Relaxed structures from a DFT study of CHF3 adsorbed on bare rutile TiO2(110)

They can include metastable forms and reference structures, such as a clean host or a free molecule. Learned potentials proposed many of the starting structures, and made any amorphous part.

A slab (CF3H13O78Ti36), relaxed in r2SCAN+rVV10 with the first 54 atoms held:
131
Lattice="10.9719 0 0 3.3121 10.4601 0 0 0 27" pbc="T T F"
H 0.693 0.504 5
H 3.074 2.247 5
H 5.455 3.991 5
H 7.835 5.734 5
H 10.216 7.477 5
H 12.597 9.221 5
H 6.201 1.511 5.433
O 2.484 1.582 5.391
O 4.865 3.325 5.391
H 8.581 3.255 5.433
H 10.962 4.998 5.433
O 7.245 5.068 5.391
H 2.371 6.741 5.433
O 9.626 6.812 5.391
H 4.751 8.485 5.433
O 12.007 8.555 5.391
H 7.132 10.228 5.433
O 3.415 10.299 5.391
O 6.676 0.872 6.001
O 9.057 2.615 6.001
O 11.438 4.358 6.001
O 2.846 6.102 6.001
O 5.227 7.845 6.001
O 7.608 9.588 6.001
Ti 0 0 7.27
Ti 5.486 0 7.27
O 9.032 0.152 7.27
O 4.321 1.591 7.27
Ti 2.381 1.743 7.27
Ti 7.867 1.743 7.27
O 11.413 1.895 7.27
O 6.701 3.335 7.27
Ti 4.761 3.487 7.27
Ti 10.247 3.487 7.27
O 2.821 3.639 7.27
O 9.082 5.078 7.27
Ti 1.656 5.23 7.27
Ti 7.142 5.23 7.27
O 5.202 5.382 7.27
O 11.463 6.821 7.27
Ti 4.037 6.973 7.27
Ti 9.523 6.973 7.27
O 7.583 7.125 7.27
O 2.871 8.565 7.27
Ti 6.417 8.717 7.27
Ti 11.903 8.717 7.27
O 9.963 8.869 7.27
O 5.252 10.308 7.27
O 6.676 0.872 8.538
O 9.057 2.615 8.538
O 11.438 4.358 8.538
O 2.846 6.102 8.538
O 5.227 7.845 8.538
O 7.608 9.588 8.538
O 2.4 1.728 9.306
O 4.783 3.473 9.306
O 7.164 5.216 9.306
O 9.546 6.962 9.306
O 11.928 8.708 9.312
O 3.328 10.444 9.312
Ti 1.223 0.83 10.472
Ti 3.607 2.574 10.463
O 2.433 4.178 10.545
Ti 5.993 4.32 10.467
O 4.815 5.921 10.543
Ti 8.376 6.067 10.463
O 7.196 7.666 10.545
Ti 10.76 7.812 10.471
Ti 13.134 9.551 10.49
O 8.643 0.693 10.562
O 4.737 1.028 10.562
O 11.024 2.437 10.552
O 7.12 2.773 10.562
O 9.504 4.518 10.562
O 11.883 6.258 10.563
O 3.291 8.002 10.57
O 9.574 9.41 10.552
O 5.672 9.745 10.563
Ti 6.707 0.839 10.686
Ti 9.089 2.584 10.687
Ti 11.469 4.326 10.687
Ti 2.879 6.065 10.674
Ti 5.261 7.811 10.674
Ti 7.639 9.556 10.687
O 2.397 1.742 11.844
O 4.776 3.479 11.845
O 7.158 5.223 11.845
O 9.532 6.967 11.844
O 0.025 0 11.851
O 11.908 8.703 11.851
O 6.681 0.86 12.528
O 9.076 2.614 12.528
O 11.464 4.339 12.532
O 2.875 6.064 12.52
O 5.265 7.813 12.52
O 7.627 9.565 12.532
Ti 2.394 1.734 13.638
Ti 4.781 3.466 13.638
Ti 7.168 5.214 13.638
Ti 9.539 6.966 13.638
Ti 11.924 8.706 13.66
Ti 3.329 10.444 13.66
O 9.073 0.108 13.892
O 11.445 6.84 13.943
O 2.869 8.579 13.882
O 5.252 10.339 13.943
O 4.311 1.618 13.962
Ti 7.886 1.731 14.007
O 11.467 1.847 13.965
O 6.691 3.36 13.962
Ti 10.267 3.474 14.017
O 2.876 3.59 13.976
O 9.071 5.104 13.962
Ti 1.673 5.219 14.014
O 5.253 5.325 13.972
Ti 4.072 6.939 13.969
O 7.624 7.067 13.976
Ti 6.436 8.706 14.014
O 10.004 8.811 13.965
Ti 8.817 10.447 14.016
O 6.704 0.851 15.075
O 9.08 2.591 15.075
O 11.458 4.351 15.08
O 2.858 6.127 15.07
O 5.21 7.851 15.07
O 7.62 9.575 15.08
F 12.262 8.874 16.158
F 14.037 10.167 16.161
H 3.155 8.177 16.505
C 13.498 9.041 16.712
F 13.329 9.268 17.997

A slab (CF3H13O78Ti36), relaxed in r2SCAN+rVV10 with the first 54 atoms held:
131
Lattice="10.9719 0 0 3.3121 10.4601 0 0 0 27" pbc="T T F"
H 0.693 0.504 5
H 3.074 2.247 5
H 5.455 3.991 5
H 7.835 5.734 5
H 10.216 7.477 5
H 12.597 9.221 5
H 6.201 1.511 5.433
O 2.484 1.582 5.391
O 4.865 3.325 5.391
H 8.581 3.255 5.433
H 10.962 4.998 5.433
O 7.245 5.068 5.391
H 2.371 6.741 5.433
O 9.626 6.812 5.391
H 4.751 8.485 5.433
O 12.007 8.555 5.391
H 7.132 10.228 5.433
O 3.415 10.299 5.391
O 6.676 0.872 6.001
O 9.057 2.615 6.001
O 11.438 4.358 6.001
O 2.846 6.102 6.001
O 5.227 7.845 6.001
O 7.608 9.588 6.001
Ti 0 0 7.27
Ti 5.486 0 7.27
O 9.032 0.152 7.27
O 4.321 1.591 7.27
Ti 2.381 1.743 7.27
Ti 7.867 1.743 7.27
O 11.413 1.895 7.27
O 6.701 3.335 7.27
Ti 4.761 3.487 7.27
Ti 10.247 3.487 7.27
O 2.821 3.639 7.27
O 9.082 5.078 7.27
Ti 1.656 5.23 7.27
Ti 7.142 5.23 7.27
O 5.202 5.382 7.27
O 11.463 6.821 7.27
Ti 4.037 6.973 7.27
Ti 9.523 6.973 7.27
O 7.583 7.125 7.27
O 2.871 8.565 7.27
Ti 6.417 8.717 7.27
Ti 11.903 8.717 7.27
O 9.963 8.869 7.27
O 5.252 10.308 7.27
O 6.676 0.872 8.538
O 9.057 2.615 8.538
O 11.438 4.358 8.538
O 2.846 6.102 8.538
O 5.227 7.845 8.538
O 7.608 9.588 8.538
O 2.402 1.729 9.306
O 4.783 3.473 9.306
O 7.165 5.219 9.306
O 9.547 6.964 9.312
O 11.919 8.701 9.312
O 3.331 10.445 9.306
Ti 1.226 0.832 10.463
O 11.024 2.434 10.545
Ti 3.611 2.578 10.467
O 2.434 4.177 10.544
Ti 5.995 4.324 10.463
O 4.815 5.923 10.545
Ti 8.377 6.071 10.472
Ti 10.752 7.808 10.49
Ti 13.125 9.548 10.471
O 8.643 0.694 10.552
O 4.74 1.03 10.561
O 7.123 2.775 10.561
O 9.502 4.515 10.563
O 11.882 6.258 10.57
O 7.194 7.666 10.553
O 3.291 8.002 10.563
O 9.575 9.41 10.562
O 5.668 9.745 10.562
Ti 6.707 0.841 10.687
Ti 9.088 2.583 10.688
Ti 11.469 4.323 10.675
Ti 2.88 6.068 10.674
Ti 5.258 7.813 10.688
Ti 7.637 9.557 10.687
O 2.395 1.735 11.845
O 4.777 3.479 11.845
O 7.151 5.224 11.843
O 3.328 10.458 11.844
O 9.528 6.959 11.851
O 11.928 8.717 11.851
O 6.695 0.871 12.528
O 9.083 2.596 12.532
O 11.466 4.32 12.52
O 2.883 6.07 12.52
O 5.246 7.822 12.532
O 7.612 9.577 12.528
Ti 2.4 1.722 13.638
Ti 4.787 3.47 13.638
Ti 7.158 5.223 13.638
Ti 3.325 10.451 13.638
Ti 9.543 6.962 13.661
Ti 11.919 8.701 13.659
O 9.063 5.096 13.942
O 11.46 6.836 13.882
O 2.87 8.596 13.944
O 10.004 8.825 13.891
O 9.085 0.104 13.965
O 4.31 1.617 13.963
Ti 7.886 1.73 14.017
O 11.467 1.847 13.976
O 6.69 3.36 13.962
Ti 10.264 3.475 14.014
O 2.872 3.582 13.972
Ti 1.691 5.196 13.969
O 5.243 5.324 13.976
Ti 4.054 6.962 14.015
O 7.623 7.068 13.964
Ti 6.436 8.703 14.017
O 5.242 10.334 13.963
Ti 8.817 10.447 14.007
O 6.699 0.847 15.075
O 9.077 2.608 15.08
O 11.448 4.385 15.07
O 2.829 6.107 15.07
O 5.239 7.831 15.08
O 7.635 9.567 15.075
F 9.866 7.124 16.148
F 11.641 8.418 16.17
H 11.73 6.427 16.505
C 11.1 7.29 16.711
F 10.92 7.511 17.996

A slab (CF3H13O78Ti36), relaxed in r2SCAN+rVV10 with the first 54 atoms held:
131
Lattice="10.9719 0 0 3.3121 10.4601 0 0 0 27" pbc="T T F"
H 0.693 0.504 5
H 3.074 2.247 5
H 5.455 3.991 5
H 7.835 5.734 5
H 10.216 7.477 5
H 12.597 9.221 5
H 6.201 1.511 5.433
O 2.484 1.582 5.391
O 4.865 3.325 5.391
H 8.581 3.255 5.433
H 10.962 4.998 5.433
O 7.245 5.068 5.391
H 2.371 6.741 5.433
O 9.626 6.812 5.391
H 4.751 8.485 5.433
O 12.007 8.555 5.391
H 7.132 10.228 5.433
O 3.415 10.299 5.391
O 6.676 0.872 6.001
O 9.057 2.615 6.001
O 11.438 4.358 6.001
O 2.846 6.102 6.001
O 5.227 7.845 6.001
O 7.608 9.588 6.001
Ti 0 0 7.27
Ti 5.486 0 7.27
O 9.032 0.152 7.27
O 4.321 1.591 7.27
Ti 2.381 1.743 7.27
Ti 7.867 1.743 7.27
O 11.413 1.895 7.27
O 6.701 3.335 7.27
Ti 4.761 3.487 7.27
Ti 10.247 3.487 7.27
O 2.821 3.639 7.27
O 9.082 5.078 7.27
Ti 1.656 5.23 7.27
Ti 7.142 5.23 7.27
O 5.202 5.382 7.27
O 11.463 6.821 7.27
Ti 4.037 6.973 7.27
Ti 9.523 6.973 7.27
O 7.583 7.125 7.27
O 2.871 8.565 7.27
Ti 6.417 8.717 7.27
Ti 11.903 8.717 7.27
O 9.963 8.869 7.27
O 5.252 10.308 7.27
O 6.676 0.872 8.538
O 9.057 2.615 8.538
O 11.438 4.358 8.538
O 2.846 6.102 8.538
O 5.227 7.845 8.538
O 7.608 9.588 8.538
O 2.404 1.732 9.306
O 4.786 3.478 9.312
O 7.158 5.215 9.312
O 9.542 6.959 9.306
O 11.925 8.703 9.306
O 3.334 10.446 9.306
O 8.645 0.691 10.543
Ti 1.233 0.839 10.463
O 11.026 2.436 10.545
Ti 3.615 2.586 10.471
Ti 5.99 4.324 10.49
Ti 8.363 6.063 10.472
Ti 10.748 7.806 10.463
O 9.575 9.408 10.545
Ti 13.132 9.553 10.467
O 4.741 1.029 10.563
O 7.121 2.772 10.57
O 2.433 4.18 10.552
O 9.502 4.515 10.563
O 4.813 5.924 10.562
O 11.879 6.258 10.561
O 7.194 7.667 10.552
O 3.291 8.004 10.561
O 5.674 9.749 10.561
Ti 6.707 0.838 10.674
Ti 9.09 2.583 10.675
Ti 11.468 4.327 10.688
Ti 2.875 6.072 10.686
Ti 5.257 7.816 10.687
Ti 7.639 9.558 10.687
O 2.39 1.737 11.843
O 9.539 6.972 11.844
O 11.918 8.709 11.845
O 3.328 10.453 11.844
O 4.767 3.473 11.851
O 7.167 5.231 11.851
O 6.705 0.834 12.52
O 9.095 2.584 12.52
O 11.457 4.335 12.532
O 2.851 6.091 12.528
O 5.246 7.845 12.528
O 7.634 9.57 12.532
Ti 2.397 1.737 13.638
Ti 9.537 6.965 13.638
Ti 11.923 8.696 13.638
Ti 3.338 10.444 13.638
Ti 4.783 3.475 13.659
Ti 7.158 5.216 13.66
O 4.303 1.61 13.943
O 6.7 3.35 13.882
O 9.082 5.11 13.943
O 5.243 5.339 13.89
O 9.083 0.095 13.971
Ti 7.902 1.709 13.97
O 11.454 1.838 13.976
Ti 10.266 3.476 14.015
O 2.863 3.582 13.964
Ti 1.676 5.217 14.016
O 11.453 6.848 13.962
Ti 4.056 6.961 14.007
O 7.637 7.078 13.965
O 2.862 8.591 13.962
Ti 6.438 8.704 14.017
O 10.018 8.82 13.976
O 5.242 10.334 13.962
Ti 8.816 10.449 14.014
O 6.688 0.898 15.07
O 9.041 2.621 15.07
O 11.45 4.345 15.08
O 2.875 6.081 15.075
O 5.251 7.821 15.075
O 7.629 9.582 15.08
F 5.125 3.648 16.159
F 6.894 4.95 16.155
H 6.995 2.963 16.511
C 6.36 3.824 16.712
F 6.19 4.059 17.996
